Relaxed structures from a DFT study of interstitial H in amorphous InGaZnO4 (cooled at 270 K/ps)

They can include metastable forms and reference structures, such as a clean host or a free molecule. Learned potentials proposed many of the starting structures, and made any amorphous part.

A periodic cell (Ga24HIn24O96Zn24, charge -1), relaxed in r2SCAN:
169
Lattice="12.8965 0 0 0 12.8965 0 0 0 12.8965" pbc="T T T"
Zn 10.453 7.73 0.01
In 6.269 8.171 0.046
In 8.697 0.382 0.078
O 0.742 0.569 0.1
O 0.602 4.648 0.127
O 12.277 7.099 0.072
In 0.001 2.523 0.205
In 0.436 8.892 0.165
O 6.205 2.405 0.336
Zn 5.455 4.365 0.388
Ga 3.102 7.41 0.54
In 3.433 11.027 0.498
O 6.849 5.805 0.658
O 10.527 9.549 0.743
Zn 8.632 9.973 0.783
O 5.237 10.092 0.845
Ga 0.257 11.924 0.848
O 9.888 6.001 1.136
In 11.899 5.37 1.258
O 4.718 7.523 1.317
Zn 3.333 1.86 1.44
O 8.926 1.983 1.395
O 4.364 12.878 1.53
O 11.568 3.343 1.636
In 2.145 4.699 1.636
O 7.498 8.679 1.623
O 1.772 11.223 1.631
In 6.3 11.73 1.62
O 8.526 11.749 1.626
O 4.097 3.958 1.652
O 1.486 2.625 1.806
O 1.808 6.79 1.761
In 7.034 2.297 2.199
O 11.933 11.72 2.17
O 12.849 9.073 2.387
Ga 10.261 2.529 2.538
Zn 6.67 5.844 2.544
Ga 11.139 9.96 2.545
Zn 4.836 9.03 2.626
O 6.821 0.412 3.01
Zn 10.058 6.786 3.016
Zn 0.588 7.385 3.209
Zn 1.39 10.252 3.225
O 11.935 6.084 3.258
O 10.553 0.914 3.428
O 6.724 3.871 3.432
Zn 7.94 8.449 3.439
O 10.003 8.677 3.431
O 3.065 9.247 3.412
O 3.522 1.957 3.546
O 5.355 11.058 3.512
O 8.239 6.424 3.592
O 5.12 5.94 3.657
In 8.766 12.424 3.692
In 4.674 0.164 3.825
In 4.521 3.929 3.809
O 2.185 4.483 3.779
In 1.359 2.304 3.898
O 9.737 3.516 4.023
Ga 11.882 12.558 3.963
O 0.789 0.164 4.083
O 10.625 11.136 4.113
O 8.016 10.472 4.311
O 6.038 8.537 4.352
O 12.395 2.938 4.731
Zn 11.681 4.778 4.73
In 8.252 4.795 4.939
Ga 6.29 10.318 4.924
Ga 5.583 6.884 5.143
O 1.296 7.688 5.063
Ga 2.981 8.699 5.109
O 5.535 1.619 5.188
O 0.866 10.497 5.184
O 8.575 0.865 5.349
In 10.401 1.945 5.458
In 2.327 5.557 5.537
In 9.685 9.782 5.459
O 3.375 12.501 5.451
Ga 1.538 12.256 5.599
O 3.838 7.134 5.705
O 11.61 0.209 5.869
Zn 3.772 2.045 5.915
O 3.976 4.132 5.922
O 10.212 5.535 5.875
O 11.456 8.636 5.968
Ga 7.108 1.7 6.118
O 1.736 2.175 6.07
O 6.895 6.092 6.124
Ga 0.354 8.971 6.165
O 0.304 5.005 6.293
O 7.776 3.411 6.493
O 8.892 8.1 6.534
O 6.067 11.045 6.532
Ga 0.119 3.107 6.599
Ga 10.49 7.195 6.63
O 3.275 9.562 6.681
Zn 4.157 11.307 6.863
O 9.257 11.12 7
O 11.134 3.062 7.056
O 1.368 12.518 7.419
In 10.985 12.043 7.506
Zn 3.8 7.802 7.628
Zn 7.489 11.764 7.635
O 6.832 0.854 7.725
Zn 6.845 4.672 7.665
O 2.584 5.705 7.651
Ga 7.596 7.348 7.656
O 5.801 7.93 7.8
O 0.699 8.254 7.845
O 4.024 2.245 7.883
Ga 3.833 4.223 7.883
Zn 2.113 1.346 8.036
In 10.15 4.633 8.088
In 0.555 6.179 8.052
O 8.397 5.718 8.319
O 11.283 6.699 8.257
O 0.603 2.705 8.444
O 12.265 10.598 8.368
O 5.287 5.019 8.627
O 4.346 12.348 8.552
Ga 5.292 1.056 8.69
Ga 0.888 11.522 8.913
O 10.486 0.503 8.992
O 7.735 8.485 9.229
In 12.059 8.662 9.323
O 7.795 11.846 9.543
O 3.746 7.782 9.557
Ga 5.788 8.488 9.593
O 2.265 10.515 9.614
H 2.712 1.151 9.651
O 10.646 3.479 9.742
O 3.07 4.083 9.745
In 12.003 1.705 9.887
Ga 1.277 3.779 9.864
O 0.411 5.362 9.938
Ga 3.916 11.27 9.963
O 0.35 12.855 10.048
Ga 9.098 0.048 10.099
O 5.335 10.163 10.269
O 5.534 1.637 10.418
In 4.396 5.918 10.475
Zn 2.343 8.715 10.466
O 10.504 9.194 10.592
Ga 8.753 8.561 10.689
O 0.544 8.167 10.835
Zn 4.084 2.921 10.91
O 8.504 1.576 11.071
O 0.784 2.544 11.094
O 5.869 7.365 11.097
Zn 6.87 11.128 11.066
In 1.958 0.673 11.297
Ga 9.784 2.986 11.279
Zn 6.888 2.883 11.362
O 5.385 4.309 11.396
Zn 0.824 6.214 11.649
O 3.579 12.098 11.598
O 9.755 12.113 11.655
O 9.053 7.088 11.756
O 11.15 1.976 11.941
O 8.493 4.096 11.873
O 7.772 9.591 11.923
Zn 10.934 10.665 11.864
O 2.853 6.227 12.03
Zn 5.129 0.785 12.365
O 3.414 1.85 12.372
O 12.776 10.741 12.366
O 6.71 12.484 12.525
O 2.531 9.053 12.678
Ga 8.501 5.661 12.779

A periodic cell (Ga24HIn24O96Zn24, charge -1), relaxed in HSE06:
169
Lattice="12.8965 0 0 0 12.8965 0 0 0 12.8965" pbc="T T T"
Zn 10.466 7.721 0.01
In 6.259 8.182 0.047
In 8.672 0.373 0.088
O 0.728 0.572 0.092
O 12.294 7.094 0.07
In 0.43 8.892 0.141
In 0.004 2.522 0.206
O 0.602 4.637 0.152
O 6.209 2.419 0.343
Zn 5.447 4.369 0.39
Ga 3.091 7.404 0.528
In 3.433 11.031 0.498
O 6.861 5.787 0.665
O 10.511 9.541 0.75
Zn 8.617 9.964 0.804
O 5.229 10.111 0.859
Ga 0.263 11.928 0.857
O 9.898 6 1.126
In 11.891 5.357 1.249
O 4.709 7.534 1.288
Zn 3.326 1.86 1.448
O 8.92 1.963 1.399
O 11.55 3.334 1.615
O 7.476 8.667 1.628
O 1.788 11.25 1.631
In 6.281 11.749 1.632
O 8.497 11.746 1.634
O 4.362 12.889 1.552
O 4.077 3.966 1.652
In 2.127 4.682 1.665
O 1.476 2.615 1.831
O 1.826 6.763 1.76
In 7.037 2.299 2.198
O 11.954 11.708 2.187
O 12.856 9.066 2.368
Ga 10.259 2.517 2.534
Zn 6.689 5.834 2.55
Ga 11.147 9.954 2.543
Zn 4.841 9.02 2.623
O 6.827 0.426 3.005
Zn 10.066 6.782 3.017
O 11.941 6.068 3.238
Zn 0.592 7.373 3.186
Zn 1.402 10.237 3.203
O 10.548 0.905 3.426
O 6.704 3.859 3.423
Zn 7.946 8.444 3.441
O 10.006 8.675 3.427
O 3.076 9.242 3.417
O 5.371 11.081 3.525
O 3.528 1.972 3.573
O 8.251 6.409 3.596
O 5.129 5.948 3.651
In 8.758 12.424 3.692
In 4.671 0.169 3.835
In 4.509 3.953 3.794
O 2.189 4.487 3.795
In 1.361 2.293 3.918
O 9.721 3.494 4.018
Ga 11.872 12.554 3.973
O 0.774 0.165 4.115
O 10.619 11.131 4.105
O 8.026 10.475 4.322
O 6.04 8.542 4.355
O 12.398 2.936 4.729
Zn 11.689 4.78 4.737
In 8.255 4.789 4.941
Ga 6.3 10.321 4.923
Ga 5.581 6.886 5.138
O 1.298 7.68 5.05
Ga 2.977 8.688 5.106
O 5.535 1.567 5.211
O 0.873 10.474 5.177
O 8.578 0.864 5.345
In 10.399 1.942 5.45
O 3.369 12.473 5.432
In 2.335 5.544 5.55
In 9.691 9.792 5.463
Ga 1.544 12.224 5.597
O 3.838 7.129 5.713
O 11.577 0.203 5.877
Zn 3.785 2.078 5.907
O 3.999 4.141 5.914
O 10.205 5.547 5.851
O 11.447 8.633 5.96
Ga 7.11 1.688 6.121
O 1.736 2.207 6.077
O 6.9 6.107 6.114
Ga 0.344 8.948 6.14
O 0.297 5.012 6.291
O 7.744 3.413 6.469
O 8.899 8.114 6.541
O 6.081 11.027 6.538
Ga 0.109 3.118 6.597
Ga 10.483 7.193 6.623
O 3.288 9.566 6.662
Zn 4.177 11.318 6.855
O 11.118 3.088 7.027
O 9.277 11.118 7.006
O 1.368 12.51 7.409
In 10.984 12.049 7.521
Zn 6.838 4.691 7.648
O 2.554 5.657 7.643
Zn 3.839 7.858 7.62
Zn 7.5 11.76 7.646
O 6.833 0.857 7.733
Ga 7.61 7.357 7.657
O 5.824 7.938 7.816
O 0.668 8.244 7.828
O 4.019 2.247 7.881
Ga 3.829 4.219 7.888
Zn 2.098 1.348 8.024
In 0.547 6.176 8.048
In 10.158 4.641 8.089
O 11.278 6.688 8.242
O 8.407 5.716 8.294
O 0.583 2.704 8.444
O 12.261 10.615 8.393
O 5.28 5.015 8.628
O 4.351 12.35 8.56
Ga 5.289 1.062 8.69
Ga 0.896 11.529 8.913
O 10.507 0.491 9.019
O 7.744 8.47 9.245
In 12.06 8.676 9.317
O 3.749 7.776 9.544
Ga 5.804 8.492 9.604
O 2.27 10.516 9.607
O 7.819 11.849 9.556
H 2.732 1.16 9.662
O 10.632 3.469 9.719
O 3.064 4.079 9.744
In 12.013 1.707 9.901
Ga 1.277 3.775 9.854
O 0.414 5.359 9.926
Ga 3.914 11.274 9.966
O 0.375 12.872 10.04
Ga 9.113 0.052 10.12
O 5.337 10.169 10.263
O 5.538 1.649 10.414
Zn 2.341 8.708 10.45
In 4.397 5.925 10.466
O 10.508 9.19 10.588
Ga 8.761 8.559 10.7
O 0.535 8.179 10.82
Zn 4.082 2.924 10.91
O 8.51 1.573 11.086
O 0.793 2.552 11.097
O 5.853 7.378 11.108
Zn 6.877 11.126 11.067
In 1.961 0.683 11.302
Ga 9.784 2.985 11.262
Zn 6.887 2.9 11.367
O 5.368 4.322 11.399
Zn 0.823 6.206 11.641
O 3.558 12.087 11.602
O 9.757 12.127 11.682
O 9.06 7.087 11.76
O 11.169 2.006 11.92
O 8.505 4.103 11.861
O 7.772 9.585 11.928
Zn 10.92 10.659 11.876
O 2.844 6.259 11.993
Zn 5.136 0.803 12.363
O 3.417 1.844 12.376
O 12.76 10.74 12.39
O 6.701 12.485 12.535
O 2.513 9.054 12.696
Ga 8.504 5.661 12.776

A periodic cell (Ga24HIn24O96Zn24, charge -1), relaxed in r2SCAN:
169
Lattice="12.8965 0 0 0 12.8965 0 0 0 12.8965" pbc="T T T"
In 8.406 0.538 0.029
In 6.266 8.181 0.048
O 0.609 0.601 0.055
O 6.645 1.891 0.096
O 0.588 4.708 0.119
O 12.21 7.142 0.06
Zn 10.383 7.77 0.056
In 0.37 8.946 0.105
In 0.045 2.605 0.205
Ga 3.038 7.455 0.5
In 3.403 11.032 0.544
Zn 5.236 4.659 0.56
H 3.567 4.991 0.626
O 6.863 5.814 0.745
O 10.462 9.596 0.742
Zn 8.57 10.086 0.743
Ga 0.177 11.951 0.834
O 5.178 10.057 0.903
O 9.862 6.009 1.171
O 4.678 7.46 1.248
In 11.881 5.405 1.256
Zn 3.511 1.838 1.509
O 8.922 2.062 1.456
O 7.482 8.749 1.612
O 1.715 11.32 1.618
In 6.242 11.73 1.638
O 8.43 11.839 1.612
O 4.316 12.845 1.588
O 1.652 2.638 1.729
O 11.642 3.361 1.69
In 2.152 4.74 1.681
O 1.742 6.847 1.708
O 4.956 3.25 1.92
In 6.935 2.388 2.098
O 11.864 11.762 2.151
O 12.806 9.117 2.338
Ga 11.098 10.009 2.53
Ga 10.262 2.589 2.553
Zn 6.819 5.715 2.647
Zn 4.831 8.963 2.596
O 6.744 0.488 3.014
Zn 10.073 6.839 3.036
O 11.927 6.133 3.249
Zn 0.568 7.431 3.169
Zn 1.375 10.247 3.152
O 3.05 9.231 3.341
O 10.532 0.963 3.449
Zn 7.94 8.496 3.418
O 10.003 8.728 3.435
O 7.052 3.857 3.577
O 5.323 11.083 3.564
O 3.439 1.919 3.726
O 2.073 4.488 3.748
O 5.158 5.76 3.662
O 8.28 6.505 3.67
In 8.708 12.496 3.656
In 4.688 0.191 3.847
In 1.341 2.324 3.854
Ga 11.85 12.589 3.947
O 0.77 0.167 4.029
In 4.863 3.688 4.05
O 9.894 3.619 4.072
O 10.571 11.194 4.092
O 5.994 8.513 4.318
O 7.977 10.497 4.322
O 12.414 2.949 4.71
Zn 11.675 4.777 4.669
Ga 6.256 10.298 4.941
In 8.364 4.831 5.009
O 1.297 7.687 5.022
Ga 2.984 8.678 5.039
Ga 5.589 6.831 5.088
O 0.893 10.48 5.104
O 5.533 1.832 5.197
O 8.559 0.895 5.364
In 9.671 9.841 5.444
In 10.413 1.952 5.454
In 2.352 5.508 5.509
Ga 1.552 12.236 5.502
O 3.401 12.569 5.506
O 3.836 7.103 5.645
O 11.62 0.219 5.864
O 10.27 5.584 5.934
Zn 3.634 1.932 5.951
O 3.934 4.06 5.977
O 11.461 8.721 5.977
Ga 7.127 1.775 6.132
O 1.633 2.128 6.088
O 6.891 6.065 6.115
Ga 0.378 8.968 6.106
O 0.305 5.038 6.276
O 8.9 8.136 6.507
Ga 0.103 3.152 6.574
O 7.882 3.426 6.59
Ga 10.515 7.271 6.646
O 3.306 9.558 6.599
O 6.061 11.021 6.567
Zn 4.152 11.309 6.885
O 9.312 11.169 7.01
O 11.15 3.05 7.06
O 1.318 12.388 7.307
In 11.064 12.056 7.517
O 6.687 0.833 7.649
O 2.581 5.675 7.648
Ga 7.615 7.368 7.619
Zn 3.833 7.833 7.556
Zn 7.521 11.793 7.602
Zn 6.871 4.691 7.696
O 5.826 7.916 7.745
O 0.701 8.313 7.813
Ga 3.798 4.184 7.91
Zn 1.895 1.259 7.979
O 3.77 2.16 7.985
In 10.155 4.665 8.043
In 0.56 6.23 8.02
O 8.412 5.763 8.313
O 11.299 6.788 8.273
O 0.623 2.81 8.465
O 12.277 10.7 8.578
O 4.174 12.374 8.602
Ga 5.188 1.052 8.662
O 5.302 4.891 8.674
Ga 1.028 11.465 8.887
O 10.712 0.455 9.11
O 7.737 8.483 9.209
In 12.048 8.708 9.333
O 3.819 7.781 9.472
O 7.916 11.9 9.489
Ga 5.792 8.458 9.55
O 2.296 10.383 9.629
O 0.96 0.248 9.738
O 10.689 3.572 9.699
O 3.117 4.133 9.819
In 12.103 1.843 9.867
Ga 1.324 3.869 9.885
O 0.405 5.411 9.915
Ga 3.905 11.191 9.982
Ga 9.212 0.081 10.127
O 5.384 10.163 10.17
O 5.501 1.68 10.354
In 4.419 5.924 10.465
Zn 2.388 8.536 10.526
O 10.472 9.221 10.601
Ga 8.755 8.515 10.675
O 0.51 8.216 10.834
O 8.562 1.656 10.92
Zn 6.965 11.066 10.932
Zn 4.132 2.976 10.978
O 0.96 2.572 11.11
O 5.881 7.358 11.089
Ga 9.809 3.046 11.213
Zn 6.898 2.967 11.361
In 2.027 0.689 11.472
O 5.389 4.341 11.573
Zn 0.722 6.272 11.639
O 3.554 12.077 11.59
O 2.755 6.578 11.773
O 9.047 7.064 11.764
O 9.678 12.213 11.765
O 11.254 2.128 11.856
O 8.509 4.124 11.858
O 7.772 9.55 11.896
Zn 10.819 10.713 11.883
Zn 5.215 0.684 12.194
O 12.697 10.809 12.318
O 3.537 1.808 12.382
O 6.606 12.227 12.445
O 2.476 9.14 12.726
Ga 8.489 5.658 12.807

A periodic cell (Ga24HIn24O96Zn24, charge -1), relaxed in HSE06:
169
Lattice="12.8965 0 0 0 12.8965 0 0 0 12.8965" pbc="T T T"
In 8.395 0.535 0.037
In 6.257 8.194 0.047
O 0.598 0.603 0.058
O 6.651 1.897 0.1
O 0.581 4.702 0.136
O 12.228 7.142 0.062
Zn 10.402 7.767 0.051
In 0.376 8.944 0.095
In 0.043 2.606 0.203
Ga 3.034 7.444 0.495
In 3.402 11.031 0.54
Zn 5.238 4.662 0.566
H 3.547 4.985 0.64
O 10.447 9.594 0.749
O 6.877 5.796 0.752
Zn 8.557 10.079 0.763
Ga 0.186 11.953 0.85
O 5.17 10.073 0.911
In 11.873 5.397 1.249
O 9.872 6.018 1.159
O 4.678 7.468 1.228
Zn 3.507 1.844 1.507
O 8.914 2.037 1.47
O 7.457 8.743 1.617
O 1.731 11.331 1.619
In 6.225 11.747 1.643
O 8.402 11.838 1.62
O 4.313 12.849 1.599
O 1.642 2.64 1.743
O 11.616 3.356 1.661
In 2.139 4.734 1.696
O 1.754 6.832 1.709
O 4.965 3.246 1.929
In 6.935 2.381 2.101
O 11.885 11.752 2.173
O 12.811 9.113 2.328
Ga 11.105 10.005 2.529
Ga 10.259 2.58 2.554
Zn 4.834 8.956 2.592
Zn 6.833 5.709 2.653
O 6.741 0.494 3.011
Zn 10.078 6.841 3.033
Zn 1.387 10.232 3.139
O 11.925 6.118 3.232
Zn 0.565 7.418 3.158
O 3.061 9.225 3.349
Zn 7.944 8.493 3.419
O 10.006 8.731 3.432
O 10.531 0.956 3.451
O 7.062 3.85 3.57
O 5.336 11.106 3.572
O 3.436 1.926 3.738
O 5.171 5.749 3.671
O 8.291 6.498 3.674
In 8.702 12.494 3.654
In 4.685 0.202 3.844
O 2.051 4.495 3.756
In 1.343 2.325 3.866
Ga 11.844 12.588 3.961
O 0.759 0.173 4.059
O 9.891 3.607 4.072
In 4.887 3.682 4.051
O 10.563 11.194 4.087
O 5.99 8.515 4.323
O 7.985 10.497 4.33
O 12.415 2.943 4.704
Zn 11.671 4.773 4.671
Ga 6.262 10.301 4.934
In 8.364 4.828 5.007
O 1.294 7.689 5.014
Ga 2.977 8.663 5.039
Ga 5.584 6.831 5.088
O 0.906 10.469 5.105
O 5.537 1.828 5.184
O 8.557 0.9 5.35
In 10.411 1.947 5.447
In 9.677 9.851 5.447
In 2.361 5.483 5.518
Ga 1.561 12.218 5.501
O 3.402 12.571 5.497
O 3.831 7.093 5.659
O 11.591 0.213 5.877
Zn 3.635 1.945 5.94
O 10.259 5.593 5.928
O 3.958 4.059 5.969
O 11.456 8.721 5.97
Ga 7.126 1.774 6.123
O 1.631 2.163 6.096
O 6.897 6.083 6.11
Ga 0.369 8.957 6.093
O 0.29 5.044 6.272
O 8.909 8.154 6.519
Ga 0.09 3.164 6.568
O 7.855 3.434 6.57
Ga 10.513 7.274 6.644
O 3.322 9.567 6.578
O 6.075 11.011 6.564
Zn 4.172 11.323 6.875
O 11.133 3.069 7.033
O 9.328 11.169 7.013
O 1.326 12.39 7.302
Zn 3.874 7.896 7.55
In 11.062 12.059 7.535
O 6.682 0.839 7.64
O 2.543 5.603 7.638
Ga 7.63 7.379 7.624
Zn 7.529 11.791 7.608
Zn 6.863 4.714 7.682
O 5.848 7.925 7.766
O 0.682 8.296 7.799
Ga 3.796 4.169 7.911
Zn 1.88 1.27 7.966
O 3.772 2.154 7.977
In 10.155 4.674 8.033
In 0.553 6.221 8.013
O 8.418 5.764 8.297
O 11.299 6.79 8.265
O 0.597 2.805 8.467
O 12.288 10.704 8.573
O 4.196 12.367 8.61
Ga 5.191 1.053 8.661
O 5.293 4.885 8.673
Ga 1.036 11.473 8.882
O 10.725 0.447 9.131
O 7.745 8.471 9.228
In 12.056 8.714 9.328
O 3.82 7.764 9.461
O 7.927 11.908 9.498
Ga 5.806 8.457 9.568
O 2.303 10.386 9.616
O 0.976 0.248 9.739
O 10.67 3.565 9.673
O 3.113 4.122 9.82
In 12.099 1.853 9.87
Ga 1.324 3.862 9.875
O 0.414 5.407 9.905
Ga 3.905 11.192 9.987
Ga 9.219 0.085 10.144
O 5.379 10.159 10.178
O 5.501 1.686 10.348
In 4.418 5.922 10.457
Zn 2.386 8.529 10.508
O 10.482 9.226 10.593
Ga 8.767 8.522 10.684
O 0.507 8.223 10.825
O 8.57 1.657 10.932
Zn 6.965 11.068 10.938
Zn 4.134 2.979 10.984
O 0.957 2.571 11.107
O 5.863 7.364 11.102
Ga 9.807 3.052 11.197
Zn 6.901 2.98 11.372
In 2.013 0.687 11.48
O 5.378 4.35 11.576
Zn 0.726 6.264 11.634
O 3.525 12.065 11.594
O 11.265 2.158 11.835
O 2.757 6.577 11.765
O 9.054 7.07 11.767
O 9.675 12.221 11.783
O 8.522 4.135 11.852
O 7.773 9.548 11.9
Zn 10.816 10.713 11.895
Zn 5.22 0.699 12.188
O 12.691 10.804 12.348
O 3.528 1.796 12.373
O 6.6 12.235 12.452
O 2.468 9.133 12.742
Ga 8.493 5.665 12.803
